Relaxed structures from a DFT study of SiH4 adsorbed on bare cubic TaN(100), distorted

They can include metastable forms and reference structures, such as a clean host or a free molecule. Learned potentials proposed many of the starting structures, and made any amorphous part.

A slab (4 H, 48 N, 1 Si and 48 Ta atoms), relaxed in r2SCAN+rVV10 with the first 32 atoms held:
101
Lattice="12.4087 0 0 0 12.4087 0 0 0 22" pbc="T T F"
N 0 0 5
N 3.102 0 5
N 6.204 0 5
N 9.306 0 5
Ta 1.551 1.551 5
Ta 4.653 1.551 5
Ta 7.755 1.551 5
Ta 10.858 1.551 5
N 0 3.102 5
N 3.102 3.102 5
N 6.204 3.102 5
N 9.306 3.102 5
Ta 1.551 4.653 5
Ta 4.653 4.653 5
Ta 7.755 4.653 5
Ta 10.858 4.653 5
N 0 6.204 5
N 3.102 6.204 5
N 6.204 6.204 5
N 9.306 6.204 5
Ta 1.551 7.755 5
Ta 4.653 7.755 5
Ta 7.755 7.755 5
Ta 10.858 7.755 5
N 0 9.306 5
N 3.102 9.306 5
N 6.204 9.306 5
N 9.306 9.306 5
Ta 1.551 10.858 5
Ta 4.653 10.858 5
Ta 7.755 10.858 5
Ta 10.858 10.858 5
N 4.665 1.358 7.102
N 10.919 1.389 7.101
N 1.508 1.749 7.132
Ta 6.004 3.081 7.148
Ta 12.217 3.118 7.146
N 1.528 4.467 7.137
N 7.712 4.458 7.136
N 4.712 4.82 7.102
N 10.879 4.84 7.115
Ta 0.19 6.204 7.116
Ta 6.394 6.229 7.144
N 4.704 7.611 7.102
N 10.892 7.561 7.108
N 1.548 7.935 7.141
N 7.733 7.959 7.135
Ta 12.237 9.294 7.149
Ta 6.034 9.351 7.118
N 1.549 10.659 7.121
N 7.772 10.684 7.142
N 10.897 11.018 7.106
N 4.629 11.051 7.07
Ta 0.183 12.396 7.133
Ta 6.363 12.376 7.135
Ta 2.982 0.007 7.226
Ta 9.234 0.017 7.209
N 7.714 1.718 7.159
Ta 3.225 3.105 7.198
Ta 9.421 3.097 7.206
Ta 3.026 6.196 7.204
Ta 9.2 6.2 7.212
Ta 3.268 9.308 7.24
Ta 9.447 9.294 7.216
Ta 1.65 1.468 9.237
Ta 4.568 1.519 9.202
Ta 10.756 1.502 9.221
Ta 1.676 4.743 9.247
Ta 4.524 4.711 9.221
Ta 7.867 4.74 9.225
Ta 10.77 4.659 9.21
Ta 1.675 7.623 9.245
Ta 10.771 7.748 9.201
Ta 1.652 10.945 9.224
Ta 10.78 10.965 9.218
Ta 7.903 1.478 9.256
N 6.177 3.11 9.316
N 12.39 3.102 9.331
Ta 4.464 7.585 9.254
Ta 7.899 7.64 9.275
N 12.392 9.309 9.325
Ta 4.529 10.92 9.273
Ta 7.965 11.052 9.252
N 0.021 0.018 9.437
N 6.242 0.028 9.394
N 0.015 6.191 9.385
N 6.207 6.181 9.383
N 6.237 9.32 9.357
N 3.042 9.282 9.518
N 9.295 9.346 9.526
N 3.062 3.091 9.574
N 9.276 3.112 9.597
N 3.108 0.031 9.791
N 9.395 6.178 9.769
N 9.366 0.045 9.967
N 3.073 6.153 9.999
H 7.315 8.017 11.142
Si 6.138 9.226 11.088
H 4.95 10.439 11.13
H 5.075 8.188 11.467
H 6.993 10.079 11.971

A slab (4 H, 48 N, 1 Si and 48 Ta atoms), relaxed in r2SCAN+rVV10 with the first 32 atoms held:
101
Lattice="12.4087 0 0 0 12.4087 0 0 0 22" pbc="T T F"
N 0 0 5
N 3.102 0 5
N 6.204 0 5
N 9.306 0 5
Ta 1.551 1.551 5
Ta 4.653 1.551 5
Ta 7.755 1.551 5
Ta 10.858 1.551 5
N 0 3.102 5
N 3.102 3.102 5
N 6.204 3.102 5
N 9.306 3.102 5
Ta 1.551 4.653 5
Ta 4.653 4.653 5
Ta 7.755 4.653 5
Ta 10.858 4.653 5
N 0 6.204 5
N 3.102 6.204 5
N 6.204 6.204 5
N 9.306 6.204 5
Ta 1.551 7.755 5
Ta 4.653 7.755 5
Ta 7.755 7.755 5
Ta 10.858 7.755 5
N 0 9.306 5
N 3.102 9.306 5
N 6.204 9.306 5
N 9.306 9.306 5
Ta 1.551 10.858 5
Ta 4.653 10.858 5
Ta 7.755 10.858 5
Ta 10.858 10.858 5
Ta 2.963 0.038 7.123
N 4.661 1.399 7.101
N 10.826 1.373 7.106
N 1.516 1.723 7.125
N 7.734 1.761 7.084
Ta 3.216 3.101 7.133
Ta 9.489 3.102 7.148
N 7.735 4.443 7.084
N 1.518 4.48 7.125
N 4.659 4.805 7.101
N 10.826 4.831 7.106
Ta 2.962 6.166 7.122
N 4.641 7.569 7.146
N 10.814 7.567 7.108
N 1.593 7.922 7.145
N 7.831 7.931 7.11
Ta 3.278 9.306 7.111
Ta 9.538 9.306 7.15
N 1.594 10.691 7.145
N 7.831 10.681 7.11
N 4.641 11.043 7.146
N 10.813 11.046 7.108
Ta 6.345 0.017 7.229
Ta 9.118 0.029 7.157
Ta 12.24 3.102 7.186
Ta 0.09 6.212 7.225
Ta 6.345 6.187 7.229
Ta 9.118 6.174 7.157
Ta 6.133 9.306 7.211
Ta 12.288 9.306 7.183
Ta 0.09 12.4 7.225
Ta 6.011 3.102 7.344
Ta 1.41 1.445 9.229
Ta 7.776 1.451 9.184
Ta 10.975 1.464 9.22
Ta 10.975 4.74 9.221
Ta 1.41 4.759 9.228
Ta 7.777 4.753 9.183
Ta 1.429 7.64 9.243
Ta 10.976 7.669 9.227
Ta 4.8 7.883 9.248
Ta 7.648 7.851 9.227
Ta 4.8 10.729 9.248
Ta 7.648 10.761 9.227
Ta 10.976 10.943 9.227
Ta 1.429 10.973 9.243
N 3.085 0 9.344
N 2.925 3.102 9.286
N 9.374 3.102 9.345
N 3.085 6.203 9.344
N 3.131 9.306 9.342
Ta 4.706 1.662 9.354
Ta 4.706 4.541 9.354
N 9.348 9.306 9.359
N 6.492 3.102 9.517
N 12.393 3.102 9.529
N 6.186 6.214 9.533
N 9.294 6.257 9.451
N 0.043 9.306 9.533
N 6.187 12.398 9.533
N 9.294 12.356 9.451
N 12.396 6.214 9.933
N 12.396 12.398 9.933
N 6.24 9.306 9.961
H 4.699 1.479 11.24
H 4.698 4.723 11.24
Si 4.696 3.101 11.577
H 3.456 3.101 12.399
H 5.887 3.101 12.463

A slab (4 H, 48 N, 1 Si and 48 Ta atoms), relaxed in r2SCAN+rVV10 with the first 32 atoms held:
101
Lattice="12.4087 0 0 0 12.4087 0 0 0 22" pbc="T T F"
N 0 0 5
N 3.102 0 5
N 6.204 0 5
N 9.306 0 5
Ta 1.551 1.551 5
Ta 4.653 1.551 5
Ta 7.755 1.551 5
Ta 10.858 1.551 5
N 0 3.102 5
N 3.102 3.102 5
N 6.204 3.102 5
N 9.306 3.102 5
Ta 1.551 4.653 5
Ta 4.653 4.653 5
Ta 7.755 4.653 5
Ta 10.858 4.653 5
N 0 6.204 5
N 3.102 6.204 5
N 6.204 6.204 5
N 9.306 6.204 5
Ta 1.551 7.755 5
Ta 4.653 7.755 5
Ta 7.755 7.755 5
Ta 10.858 7.755 5
N 0 9.306 5
N 3.102 9.306 5
N 6.204 9.306 5
N 9.306 9.306 5
Ta 1.551 10.858 5
Ta 4.653 10.858 5
Ta 7.755 10.858 5
Ta 10.858 10.858 5
N 10.905 7.595 7.047
N 4.627 1.359 7.124
N 10.85 1.364 7.139
N 1.614 1.733 7.114
N 7.802 1.715 7.14
Ta 3.32 3.102 7.122
Ta 9.494 3.102 7.108
N 1.618 4.468 7.113
N 7.809 4.498 7.139
N 4.625 4.846 7.123
N 10.849 4.84 7.139
Ta 2.903 6.227 7.14
Ta 9.174 6.269 7.143
N 4.636 7.564 7.112
N 7.714 7.927 7.081
N 1.542 7.961 7.106
Ta 3.286 9.306 7.138
N 1.544 10.652 7.107
N 7.73 10.683 7.085
N 10.885 11.01 7.053
N 4.631 11.052 7.114
Ta 2.901 12.387 7.139
Ta 9.164 12.357 7.138
Ta 6.09 3.105 7.22
Ta 12.333 3.101 7.216
Ta 0.151 6.206 7.217
Ta 6.059 9.309 7.235
Ta 9.442 9.293 7.177
Ta 0.144 12.401 7.218
Ta 6.325 6.206 7.266
Ta 12.242 9.306 7.306
Ta 6.325 12.406 7.262
Ta 7.673 1.471 9.226
Ta 1.445 1.613 9.223
Ta 4.751 1.567 9.215
Ta 10.982 1.663 9.233
Ta 10.983 4.543 9.232
Ta 1.446 4.59 9.222
Ta 4.752 4.638 9.215
Ta 7.676 4.734 9.226
Ta 1.484 7.735 9.197
Ta 4.724 7.749 9.204
Ta 1.482 10.878 9.198
Ta 4.723 10.865 9.204
N 9.334 0.047 9.344
Ta 7.654 7.642 9.315
Ta 10.936 7.789 9.31
Ta 10.944 10.825 9.31
Ta 7.649 10.973 9.315
N 3.075 0.021 9.375
N 3.137 3.102 9.391
N 9.324 3.102 9.355
N 3.077 6.184 9.376
N 9.338 6.153 9.351
N 3.135 9.307 9.397
N 6.218 9.306 9.508
N 9.244 9.31 9.466
N 12.392 0.022 9.566
N 6.266 3.103 9.611
N 12.393 6.183 9.562
N 0.09 9.305 9.619
N 6.118 0.03 9.701
N 6.12 6.177 9.7
N 0.037 3.102 9.887
H 7.999 7.867 11.145
H 10.576 8.066 11.15
H 7.994 10.751 11.145
H 10.577 10.55 11.151
Si 9.313 9.308 11.326

A slab (48 N and 48 Ta atoms), relaxed in r2SCAN+rVV10 with the first 32 atoms held:
96
Lattice="12.4087 0 0 0 12.4087 0 0 0 22" pbc="T T F"
N 0 0 5
N 3.102 0 5
N 6.204 0 5
N 9.306 0 5
Ta 1.551 1.551 5
Ta 4.653 1.551 5
Ta 7.755 1.551 5
Ta 10.858 1.551 5
N 0 3.102 5
N 3.102 3.102 5
N 6.204 3.102 5
N 9.306 3.102 5
Ta 1.551 4.653 5
Ta 4.653 4.653 5
Ta 7.755 4.653 5
Ta 10.858 4.653 5
N 0 6.204 5
N 3.102 6.204 5
N 6.204 6.204 5
N 9.306 6.204 5
Ta 1.551 7.755 5
Ta 4.653 7.755 5
Ta 7.755 7.755 5
Ta 10.858 7.755 5
N 0 9.306 5
N 3.102 9.306 5
N 6.204 9.306 5
N 9.306 9.306 5
Ta 1.551 10.858 5
Ta 4.653 10.858 5
Ta 7.755 10.858 5
Ta 10.858 10.858 5
Ta 6.4 -0.001 7.117
N 4.694 1.367 7.108
N 10.905 1.371 7.107
N 1.537 1.742 7.136
N 7.74 1.739 7.139
N 1.537 4.465 7.141
N 7.742 4.461 7.134
N 4.702 4.831 7.107
N 10.896 4.837 7.108
Ta 0.195 6.205 7.115
Ta 6.398 6.204 7.124
N 4.702 7.577 7.106
N 10.896 7.572 7.108
N 1.538 7.943 7.141
N 7.742 7.947 7.134
N 1.539 10.665 7.136
N 7.742 10.669 7.14
N 4.693 11.041 7.107
N 10.904 11.036 7.107
Ta 0.193 12.407 7.122
Ta 3.01 -0.001 7.22
Ta 9.223 -0.001 7.212
Ta 3.238 3.104 7.215
Ta 6.023 3.099 7.153
Ta 9.442 3.1 7.216
Ta 12.229 3.105 7.152
Ta 3.021 6.204 7.212
Ta 9.212 6.205 7.22
Ta 3.239 9.304 7.216
Ta 6.024 9.31 7.152
Ta 9.442 9.309 7.218
Ta 12.23 9.303 7.152
Ta 1.677 1.458 9.234
Ta 4.563 1.531 9.211
Ta 7.892 1.454 9.24
Ta 10.762 1.514 9.215
Ta 4.557 4.696 9.217
Ta 7.879 4.744 9.232
Ta 10.768 4.665 9.21
Ta 1.69 4.753 9.241
Ta 1.69 7.655 9.242
Ta 4.558 7.713 9.216
Ta 7.879 7.664 9.233
Ta 10.769 7.742 9.21
Ta 4.564 10.878 9.211
Ta 10.763 10.893 9.215
Ta 1.677 10.951 9.234
Ta 7.892 10.954 9.24
N 6.191 3.103 9.332
N 12.395 3.101 9.334
N 6.191 9.305 9.334
N 12.395 9.308 9.334
N 0.025 0 9.399
N 6.234 -0.001 9.388
N 0.028 6.204 9.384
N 6.23 6.204 9.403
N 3.071 3.103 9.587
N 9.273 3.1 9.593
N 3.07 9.305 9.588
N 9.273 9.307 9.594
N 3.158 -0.001 9.81
N 9.364 6.204 9.796
N 9.355 -0.001 9.861
N 3.148 6.205 9.873

A slab (4 H, 48 N, 1 Si and 48 Ta atoms), relaxed in rev-vdW-DF2 with the first 32 atoms held:
101
Lattice="12.4534 0 0 0 12.4534 0 0 0 22.0792" pbc="T T F"
N 0 0 5.018
N 3.113 0 5.018
N 6.226 0 5.018
N 9.339 0 5.018
Ta 1.557 1.557 5.018
Ta 4.67 1.557 5.018
Ta 7.783 1.557 5.018
Ta 10.897 1.557 5.018
N 0 3.113 5.018
N 3.113 3.113 5.018
N 6.226 3.113 5.018
N 9.339 3.113 5.018
Ta 1.557 4.67 5.018
Ta 4.67 4.67 5.018
Ta 7.783 4.67 5.018
Ta 10.897 4.67 5.018
N 0 6.226 5.018
N 3.113 6.226 5.018
N 6.226 6.226 5.018
N 9.339 6.226 5.018
Ta 1.557 7.783 5.018
Ta 4.67 7.783 5.018
Ta 7.783 7.783 5.018
Ta 10.897 7.783 5.018
N 0 9.339 5.018
N 3.113 9.339 5.018
N 6.226 9.339 5.018
N 9.339 9.339 5.018
Ta 1.557 10.897 5.018
Ta 4.67 10.897 5.018
Ta 7.783 10.897 5.018
Ta 10.897 10.897 5.018
N 4.642 7.618 7.077
N 7.798 7.957 7.104
N 7.798 10.723 7.104
N 4.642 11.062 7.078
N 4.676 1.374 7.158
N 10.909 1.382 7.164
N 1.523 1.734 7.159
N 7.737 1.718 7.167
Ta 3.219 3.113 7.245
Ta 6.044 3.113 7.16
Ta 9.441 3.113 7.247
Ta 12.273 3.113 7.156
N 1.523 4.492 7.159
N 7.737 4.508 7.167
N 10.909 4.844 7.164
N 4.676 4.852 7.158
Ta 0.159 6.236 7.169
Ta 6.369 6.274 7.192
N 10.902 7.605 7.151
N 1.561 7.966 7.152
Ta 6.076 9.34 7.21
Ta 12.297 9.34 7.169
N 1.561 10.713 7.152
N 10.902 11.074 7.151
Ta 0.159 12.444 7.169
Ta 6.37 12.406 7.192
Ta 9.21 -0.001 7.266
Ta 2.984 6.23 7.264
Ta 9.21 6.227 7.266
Ta 3.279 9.34 7.285
Ta 9.456 9.34 7.263
Ta 2.984 12.449 7.264
Ta 1.624 1.525 9.267
Ta 7.853 1.518 9.268
Ta 4.587 1.604 9.258
Ta 10.807 1.588 9.265
Ta 4.586 4.624 9.258
Ta 10.807 4.637 9.265
Ta 1.624 4.702 9.268
Ta 7.853 4.708 9.268
Ta 1.617 7.733 9.255
Ta 7.871 7.694 9.344
Ta 4.594 7.766 9.343
Ta 10.848 7.792 9.252
Ta 1.617 10.947 9.255
Ta 4.594 10.914 9.343
Ta 10.848 10.888 9.252
Ta 7.872 10.986 9.344
N 6.211 0.05 9.422
N 6.208 3.113 9.42
N 12.431 3.113 9.425
N 6.211 6.177 9.422
N 12.441 9.34 9.431
N 0.005 0.015 9.451
N 0.005 6.212 9.451
N 6.256 9.34 9.508
N 9.331 9.34 9.545
N 3.043 9.34 9.577
N 3.125 0.023 9.66
N 9.402 0.023 9.672
N 3.062 3.114 9.682
N 9.294 3.113 9.67
N 3.125 6.204 9.66
N 9.402 6.203 9.671
H 7.538 7.916 11.183
H 4.915 8.07 11.189
H 4.916 10.61 11.189
H 7.538 10.764 11.183
Si 6.205 9.341 11.391

A slab (4 H, 48 N, 1 Si and 48 Ta atoms), relaxed in vdW-DF2 with the first 32 atoms held:
101
Lattice="12.7711 0 0 0 12.7711 0 0 0 22.6424" pbc="T T F"
N 0 0 5.146
N 3.193 0 5.146
N 6.385 0 5.146
N 9.578 0 5.146
Ta 1.596 1.596 5.146
Ta 4.789 1.596 5.146
Ta 7.981 1.596 5.146
Ta 11.175 1.596 5.146
N 0 3.193 5.146
N 3.193 3.193 5.146
N 6.385 3.193 5.146
N 9.578 3.193 5.146
Ta 1.596 4.789 5.146
Ta 4.789 4.789 5.146
Ta 7.981 4.789 5.146
Ta 11.175 4.789 5.146
N 0 6.385 5.146
N 3.193 6.385 5.146
N 6.385 6.385 5.146
N 9.578 6.385 5.146
Ta 1.596 7.981 5.146
Ta 4.789 7.981 5.146
Ta 7.981 7.981 5.146
Ta 11.175 7.981 5.146
N 0 9.578 5.146
N 3.193 9.578 5.146
N 6.385 9.578 5.146
N 9.578 9.578 5.146
Ta 1.596 11.175 5.146
Ta 4.789 11.175 5.146
Ta 7.981 11.175 5.146
Ta 11.175 11.175 5.146
N 4.609 11.35 7.199
N 4.803 1.419 7.34
N 11.272 1.439 7.312
N 4.893 4.987 7.307
N 11.228 4.958 7.328
Ta 0.24 6.402 7.341
Ta 6.638 6.431 7.347
N 11.287 7.777 7.328
N 4.9 7.907 7.313
N 1.599 10.979 7.348
N 11.208 11.307 7.348
Ta 0.203 12.756 7.336
Ta 3.05 0.04 7.442
N 7.885 1.667 7.373
N 1.521 1.832 7.359
Ta 3.311 3.211 7.389
Ta 6.163 3.174 7.372
Ta 9.687 3.169 7.395
Ta 12.559 3.2 7.394
N 1.562 4.601 7.352
N 7.925 4.58 7.358
Ta 3.144 6.389 7.434
Ta 9.553 6.392 7.41
N 1.594 8.177 7.372
N 7.883 8.245 7.417
Ta 9.714 9.514 7.404
Ta 12.591 9.566 7.379
Ta 6.252 9.748 7.39
N 8.082 11.059 7.35
Ta 6.404 12.614 7.436
Ta 9.556 0.041 7.488
Ta 3.337 9.582 7.494
Ta 4.67 1.453 9.535
Ta 11.039 1.552 9.535
N 6.332 3.194 9.529
N 12.722 3.207 9.544
Ta 4.639 4.801 9.501
Ta 1.729 4.874 9.533
Ta 8.136 4.947 9.526
Ta 11.037 4.9 9.532
Ta 4.57 7.747 9.53
Ta 11.044 7.901 9.518
N 12.741 9.577 9.529
Ta 11.086 11.349 9.542
Ta 1.734 1.458 9.556
Ta 8.129 1.516 9.554
N 6.401 6.373 9.615
Ta 1.719 7.817 9.555
Ta 8.169 7.864 9.599
Ta 4.722 11.24 9.616
Ta 1.768 11.266 9.558
Ta 8.214 11.415 9.557
N 0.034 0.017 9.678
N 6.443 0.065 9.742
N 0.011 6.36 9.66
N 6.439 9.588 9.713
N 9.603 9.649 9.741
N 3.149 3.145 9.804
N 9.538 3.222 9.801
N 3.137 9.523 9.792
N 3.175 0.001 10.239
N 9.636 0.071 10.321
N 3.169 6.315 10.305
N 9.646 6.362 10.285
H 5.158 10.79 11.448
H 7.599 8.322 11.475
Si 6.401 9.524 11.473
H 5.414 8.601 12.106
H 7.258 10.438 12.273

A slab (4 H, 48 N, 1 Si and 48 Ta atoms), relaxed in RPBE with the first 32 atoms held:
101
Lattice="12.5552 0 0 0 12.5552 0 0 0 22.2596" pbc="T T F"
N 0 0 5.059
N 3.139 0 5.059
N 6.277 0 5.059
N 9.416 0 5.059
Ta 1.569 1.569 5.059
Ta 4.708 1.569 5.059
Ta 7.846 1.569 5.059
Ta 10.986 1.569 5.059
N 0 3.139 5.059
N 3.139 3.139 5.059
N 6.277 3.139 5.059
N 9.416 3.139 5.059
Ta 1.569 4.708 5.059
Ta 4.708 4.708 5.059
Ta 7.846 4.708 5.059
Ta 10.986 4.708 5.059
N 0 6.277 5.059
N 3.139 6.277 5.059
N 6.277 6.277 5.059
N 9.416 6.277 5.059
Ta 1.569 7.846 5.059
Ta 4.708 7.846 5.059
Ta 7.846 7.846 5.059
Ta 10.986 7.846 5.059
N 0 9.416 5.059
N 3.139 9.416 5.059
N 6.277 9.416 5.059
N 9.416 9.416 5.059
Ta 1.569 10.986 5.059
Ta 4.708 10.986 5.059
Ta 7.846 10.986 5.059
Ta 10.986 10.986 5.059
N 4.728 1.395 7.191
N 11.039 1.413 7.185
N 7.796 1.738 7.237
N 1.512 1.763 7.217
Ta 6.085 3.13 7.241
Ta 12.365 3.153 7.246
N 1.544 4.52 7.21
N 7.804 4.524 7.22
N 4.751 4.87 7.184
N 11.003 4.879 7.197
Ta 0.167 6.272 7.238
N 4.75 7.706 7.189
N 11.028 7.674 7.194
N 1.558 8.025 7.212
N 7.806 8.046 7.233
Ta 12.39 9.411 7.241
Ta 6.111 9.457 7.208
N 1.563 10.796 7.207
N 7.851 10.816 7.223
N 11.012 11.138 7.191
N 4.685 11.168 7.153
Ta 0.165 12.542 7.24
Ta 6.414 12.524 7.25
Ta 3.034 0.01 7.281
Ta 9.342 0.018 7.277
Ta 3.248 3.136 7.265
Ta 9.522 3.136 7.271
Ta 3.059 6.267 7.272
Ta 6.453 6.304 7.252
Ta 9.332 6.28 7.266
Ta 3.297 9.423 7.304
Ta 9.538 9.398 7.281
Ta 4.611 1.492 9.321
Ta 10.893 1.515 9.326
Ta 1.667 4.787 9.343
Ta 4.576 4.759 9.322
Ta 7.968 4.805 9.338
Ta 10.884 4.775 9.332
Ta 1.666 7.719 9.336
Ta 10.88 7.777 9.322
Ta 1.682 11.084 9.336
Ta 10.92 11.102 9.322
Ta 1.682 1.475 9.351
Ta 7.992 1.498 9.353
N 6.242 3.143 9.429
N 12.53 3.145 9.447
Ta 4.508 7.66 9.353
Ta 7.991 7.72 9.404
N 12.529 9.417 9.434
Ta 4.59 11.073 9.395
Ta 8.061 11.182 9.353
N 6.324 0.03 9.545
N 6.278 6.249 9.521
N 6.303 9.433 9.491
N 0.031 0.017 9.582
N 0.007 6.266 9.564
N 3.087 9.388 9.604
N 9.425 9.45 9.61
N 3.109 3.123 9.668
N 9.402 3.153 9.68
N 3.126 0.026 9.988
N 9.47 6.248 10.007
N 9.477 0.046 10.063
N 3.095 6.221 10.075
H 7.403 8.136 11.283
Si 6.202 9.339 11.25
H 5.004 10.571 11.264
H 5.151 8.315 11.691
H 7.022 10.175 12.196

A slab (4 H, 48 N, 1 Si and 48 Ta atoms), relaxed in rev-vdW-DF2 with the first 32 atoms held:
101
Lattice="12.4534 0 0 0 12.4534 0 0 0 22.0792" pbc="T T F"
N 0 0 5.018
N 3.113 0 5.018
N 6.226 0 5.018
N 9.339 0 5.018
Ta 1.557 1.557 5.018
Ta 4.67 1.557 5.018
Ta 7.783 1.557 5.018
Ta 10.897 1.557 5.018
N 0 3.113 5.018
N 3.113 3.113 5.018
N 6.226 3.113 5.018
N 9.339 3.113 5.018
Ta 1.557 4.67 5.018
Ta 4.67 4.67 5.018
Ta 7.783 4.67 5.018
Ta 10.897 4.67 5.018
N 0 6.226 5.018
N 3.113 6.226 5.018
N 6.226 6.226 5.018
N 9.339 6.226 5.018
Ta 1.557 7.783 5.018
Ta 4.67 7.783 5.018
Ta 7.783 7.783 5.018
Ta 10.897 7.783 5.018
N 0 9.339 5.018
N 3.113 9.339 5.018
N 6.226 9.339 5.018
N 9.339 9.339 5.018
Ta 1.557 10.897 5.018
Ta 4.67 10.897 5.018
Ta 7.783 10.897 5.018
Ta 10.897 10.897 5.018
N 10.923 7.618 7.077
N 7.767 7.956 7.103
N 7.767 10.723 7.103
N 10.923 11.062 7.077
N 4.656 1.382 7.164
N 10.889 1.374 7.159
N 1.589 1.735 7.158
N 7.827 1.718 7.166
Ta 3.292 3.113 7.157
Ta 6.122 3.113 7.248
Ta 9.521 3.113 7.16
Ta 12.346 3.113 7.248
N 1.589 4.491 7.157
N 7.827 4.508 7.166
N 4.656 4.845 7.164
N 10.89 4.852 7.159
Ta 2.951 6.236 7.17
Ta 9.196 6.274 7.191
N 4.663 7.605 7.151
N 1.551 7.968 7.152
Ta 3.271 9.34 7.17
Ta 9.489 9.34 7.216
N 1.551 10.712 7.151
N 4.663 11.075 7.151
Ta 2.951 12.444 7.17
Ta 9.196 12.406 7.191
Ta 0.129 6.231 7.26
Ta 6.355 6.228 7.265
Ta 6.109 9.34 7.263
Ta 12.288 9.34 7.287
Ta 0.129 12.449 7.26
Ta 6.355 12.452 7.266
Ta 1.49 1.529 9.266
Ta 7.714 1.516 9.268
Ta 4.758 1.587 9.265
Ta 10.981 1.608 9.259
Ta 4.758 4.639 9.265
Ta 10.981 4.619 9.259
Ta 1.49 4.698 9.266
Ta 7.714 4.71 9.268
Ta 1.498 7.737 9.254
Ta 7.694 7.695 9.345
Ta 4.716 7.792 9.252
Ta 10.971 7.769 9.344
Ta 1.498 10.943 9.254
Ta 4.717 10.888 9.252
Ta 10.971 10.911 9.344
Ta 7.694 10.985 9.344
N 9.357 0.049 9.42
N 3.136 3.113 9.428
N 9.356 3.113 9.421
N 9.356 6.178 9.42
N 3.125 9.34 9.435
N 3.107 0.014 9.451
N 3.107 6.212 9.451
N 6.233 9.34 9.545
N 9.306 9.34 9.509
N 0.07 9.34 9.58
N 6.163 0.023 9.671
N 12.442 0.023 9.652
N 0.052 3.113 9.688
N 6.273 3.113 9.666
N 6.163 6.203 9.67
N 12.442 6.204 9.652
H 8.021 7.914 11.185
H 10.65 8.067 11.192
H 10.649 10.613 11.192
H 8.022 10.765 11.185
Si 9.36 9.341 11.393

A slab (4 H, 48 N, 1 Si and 48 Ta atoms), relaxed in vdW-DF2 with the first 32 atoms held:
101
Lattice="12.7711 0 0 0 12.7711 0 0 0 22.6424" pbc="T T F"
N 0 0 5.146
N 3.193 0 5.146
N 6.385 0 5.146
N 9.578 0 5.146
Ta 1.596 1.596 5.146
Ta 4.789 1.596 5.146
Ta 7.981 1.596 5.146
Ta 11.175 1.596 5.146
N 0 3.193 5.146
N 3.193 3.193 5.146
N 6.385 3.193 5.146
N 9.578 3.193 5.146
Ta 1.596 4.789 5.146
Ta 4.789 4.789 5.146
Ta 7.981 4.789 5.146
Ta 11.175 4.789 5.146
N 0 6.385 5.146
N 3.193 6.385 5.146
N 6.385 6.385 5.146
N 9.578 6.385 5.146
Ta 1.596 7.981 5.146
Ta 4.789 7.981 5.146
Ta 7.981 7.981 5.146
Ta 11.175 7.981 5.146
N 0 9.578 5.146
N 3.193 9.578 5.146
N 6.385 9.578 5.146
N 9.578 9.578 5.146
Ta 1.596 11.175 5.146
Ta 4.789 11.175 5.146
Ta 7.981 11.175 5.146
Ta 11.175 11.175 5.146
N 11.176 7.959 7.213
N 11.172 11.196 7.212
N 1.629 1.767 7.341
Ta 3.404 3.191 7.342
Ta 9.764 3.194 7.307
N 1.633 4.618 7.336
N 4.745 4.986 7.348
N 4.763 7.763 7.344
N 1.647 8.194 7.319
N 7.962 8.173 7.27
Ta 3.433 9.576 7.34
N 1.652 10.963 7.317
N 7.963 10.982 7.268
N 4.759 11.392 7.339
N 4.746 1.397 7.35
N 11.16 1.389 7.382
N 8.048 1.755 7.379
Ta 6.234 3.192 7.445
N 8.045 4.632 7.377
N 11.161 4.999 7.383
Ta 0.145 6.429 7.392
Ta 2.949 6.403 7.363
Ta 9.448 6.484 7.367
Ta 6.266 9.578 7.431
Ta 0.143 12.726 7.392
Ta 9.447 12.672 7.369
Ta 2.948 12.755 7.363
Ta 12.682 3.195 7.485
Ta 6.523 6.402 7.496
Ta 6.524 12.753 7.493
Ta 12.701 9.58 7.61
Ta 9.715 9.578 7.798
Ta 7.889 1.48 9.527
Ta 4.88 1.619 9.502
Ta 1.44 1.723 9.537
Ta 1.442 4.67 9.536
Ta 4.884 4.762 9.503
Ta 7.896 4.902 9.527
Ta 1.425 8.037 9.53
Ta 4.839 7.978 9.495
Ta 1.427 11.135 9.527
Ta 4.839 11.161 9.492
Ta 11.306 1.75 9.556
N 9.618 3.197 9.616
Ta 11.307 4.645 9.557
N 3.135 6.386 9.559
N 3.2 9.576 9.618
N 3.131 12.77 9.558
N 9.592 0.054 9.672
N 3.203 3.191 9.663
N 9.593 6.336 9.671
Ta 7.808 7.829 9.745
Ta 7.813 11.329 9.743
N 12.738 0.024 9.76
N 12.74 6.37 9.759
Ta 11.171 8.024 9.757
N 6.381 9.576 9.812
Ta 11.171 11.138 9.758
N 6.455 3.19 9.851
N 6.224 0.052 9.958
N 6.229 6.324 9.967
N 9.405 9.579 10.037
N 0.022 9.584 10.087
N 0 3.198 10.301
H 7.913 7.727 11.552
H 10.913 8.283 11.618
H 10.911 10.88 11.618
H 7.918 11.434 11.55
Si 9.706 9.581 11.865
